Relaxed surfaces of GeNbTe6 (C2/m)

Miller indices refer to the conventional cell with roughly a = 14.8 Å, b = 3.9 Å, c = 18.2 Å, beta = 106.1°. A slab's termination, or an adsorbate's site, needn't be the most stable one. Unless it was free, the lattice is the bulk crystal's, which may come from another functional.

A (100) slab (4 Ge, 4 Nb and 24 Te atoms), relaxed in r2SCAN+D4:
32
Lattice="3.8734 0 0 0 17.9674 0 0 0 26.2754" pbc="T T F"
Te 0 2.149 7.379
Te 1.937 17.544 7.463
Te 0 5.664 7.935
Te 1.937 9.101 8.047
Te 0 15.548 8.716
Te 1.937 11.874 8.857
Ge 1.937 4.343 9.271
Nb 1.937 1.643 9.445
Nb 0 10.075 10.014
Ge 0 7.374 10.105
Te 0 17.833 10.625
Te 1.937 14.122 10.838
Te 0 2.669 11.375
Te 1.937 6.047 11.433
Te 0 12.106 12.043
Te 1.937 9.502 12.054
Te 1.937 0.166 14.221
Te 0 15.529 14.232
Te 1.937 3.621 14.843
Te 0 6.999 14.9
Te 1.937 13.514 15.438
Te 0 9.802 15.651
Ge 0 2.294 16.171
Nb 0 17.56 16.262
Nb 1.937 8.025 16.83
Ge 1.937 5.325 17.005
Te 1.937 15.761 17.419
Te 0 12.087 17.56
Te 1.937 0.567 18.228
Te 0 4.004 18.341
Te 1.937 10.091 18.813
Te 0 7.519 18.896

A (40-1) slab (6 Ge, 6 Nb and 36 Te atoms), relaxed in r2SCAN+D4:
48
Lattice="3.8734 0 0 1.9367 34.536 0 0 0 26.323" pbc="T T F"
Te 3.873 11.44 7.344
Te 3.873 14.253 7.657
Te 1.937 4.517 7.916
Te 1.937 8.056 7.91
Te 3.873 1.937 8.427
Nb 1.937 12.712 9.138
Ge 3.873 6.953 9.436
Te 3.873 16.836 9.453
Ge 1.937 10.082 9.765
Te 1.937 0.192 9.994
Nb 3.873 4.314 10.025
Te 1.937 15.08 10.738
Te 1.937 28.142 10.778
Te 1.937 31.023 10.922
Te 3.873 8.997 11.289
Te 3.873 12.641 11.268
Te 1.937 2.761 11.493
Te 3.873 24.784 11.503
Te 3.873 21.264 11.733
Te 1.937 5.644 11.78
Te 1.937 33.692 12.323
Te 1.937 18.782 12.362
Nb 3.873 29.543 12.461
Ge 1.937 23.812 13.111
Ge 3.873 26.949 13.212
Nb 1.937 21.218 13.862
Te 3.873 17.069 14
Te 3.873 31.98 13.961
Te 1.937 10.581 14.543
Te 1.937 29.497 14.59
Te 1.937 13.464 14.83
Te 1.937 25.977 14.82
Te 3.873 7.228 15.034
Te 3.873 3.584 15.055
Te 3.873 19.738 15.401
Te 3.873 22.619 15.545
Te 1.937 1.145 15.585
Nb 3.873 11.911 16.298
Te 1.937 16.033 16.329
Ge 1.937 6.143 16.558
Ge 3.873 9.273 16.887
Te 1.937 33.925 16.87
Nb 1.937 3.513 17.185
Te 3.873 14.288 17.896
Te 1.937 8.169 18.413
Te 1.937 11.708 18.407
Te 3.873 1.972 18.666
Te 3.873 4.785 18.979

A (201) slab (4 Ge, 4 Nb and 24 Te atoms), relaxed in r2SCAN+D4:
32
Lattice="3.8734 0 0 1.9367 21.1644 0 0 0 28.9698" pbc="T T F"
Te 3.873 1.049 7.473
Te 3.873 20.072 7.83
Te 1.937 3.484 8.071
Te 1.937 6.781 9.729
Nb 3.873 2.473 9.947
Te 1.937 0.443 10.593
Ge 3.873 5.11 10.57
Te 3.873 10.018 10.95
Te 1.937 2.803 12.126
Ge 1.937 7.72 12.339
Te 3.873 12.378 12.603
Nb 1.937 10.302 13.139
Te 3.873 6.025 13.161
Te 3.873 18.291 13.264
Te 1.937 15.977 13.785
Te 1.937 20.804 14.117
Te 3.873 9.076 14.853
Te 3.873 13.902 15.185
Te 1.937 11.589 15.706
Te 3.873 2.69 15.809
Nb 3.873 19.578 15.831
Te 1.937 17.501 16.367
Ge 1.937 0.995 16.63
Te 1.937 5.912 16.844
Te 1.937 19.862 18.019
Ge 3.873 3.605 18.4
Te 1.937 8.272 18.377
Nb 3.873 6.242 19.023
Te 1.937 1.934 19.241
Te 1.937 5.231 20.898
Te 1.937 9.807 21.14
Te 3.873 7.667 21.497

A (20-1) slab (4 Ge, 4 Nb and 24 Te atoms), relaxed in r2SCAN+D4:
32
Lattice="3.8734 0 0 1.9367 17.2863 0 0 0 28.1424" pbc="T T F"
Te 3.873 13.785 7.303
Te 3.873 10.976 7.638
Te 3.873 16.71 8.469
Te 1.937 7.804 8.967
Nb 1.937 12.621 9.095
Te 1.937 4.365 9.789
Te 1.937 15.288 10.117
Ge 1.937 10.202 10.306
Ge 3.873 7.086 10.709
Te 3.873 1.982 10.87
Te 3.873 13.034 11.187
Nb 3.873 4.657 11.895
Te 3.873 9.499 12.039
Te 1.937 0.627 12.823
Te 1.937 6.359 13.278
Te 1.937 3.467 13.664
Te 1.937 14.587 14.478
Te 1.937 11.695 14.865
Te 3.873 0.141 15.319
Te 3.873 8.555 16.103
Nb 3.873 13.397 16.248
Te 3.873 5.02 16.955
Te 3.873 16.072 17.273
Ge 3.873 10.968 17.433
Ge 1.937 7.852 17.837
Te 1.937 2.766 18.025
Te 1.937 13.689 18.354
Nb 1.937 5.433 19.048
Te 1.937 10.25 19.175
Te 3.873 1.344 19.674
Te 3.873 7.078 20.505
Te 3.873 4.269 20.84

A (10-1) slab (4 Ge, 4 Nb and 24 Te atoms), relaxed in r2SCAN+D4:
32
Lattice="3.8734 0 0 0 19.3882 0 0 0 31.1762" pbc="T T F"
Te 0 11.486 7.575
Te 0 14.679 7.59
Te 0 9.014 8.893
Te 1.937 13.944 9.628
Nb 1.937 11.087 9.673
Te 1.937 6.572 11.324
Te 0 12.228 11.462
Ge 1.937 9.298 11.688
Ge 0 6.547 13.208
Te 1.937 3.603 13.479
Te 0 9.261 13.561
Te 1.937 18.093 13.714
Te 1.937 15.025 13.839
Te 1.937 12.5 15.247
Te 0 1.942 15.331
Nb 0 4.794 15.259
Te 0 17.446 15.845
Te 1.937 6.888 15.929
Nb 0 14.595 15.917
Te 1.937 4.363 17.337
Te 1.937 1.295 17.462
Te 0 10.127 17.615
Te 1.937 15.785 17.698
Ge 0 12.842 17.968
Ge 1.937 10.091 19.488
Te 0 7.16 19.714
Te 1.937 12.816 19.852
Te 1.937 5.444 21.548
Nb 1.937 8.301 21.504
Te 0 10.374 22.283
Te 0 4.709 23.587
Te 0 7.902 23.601
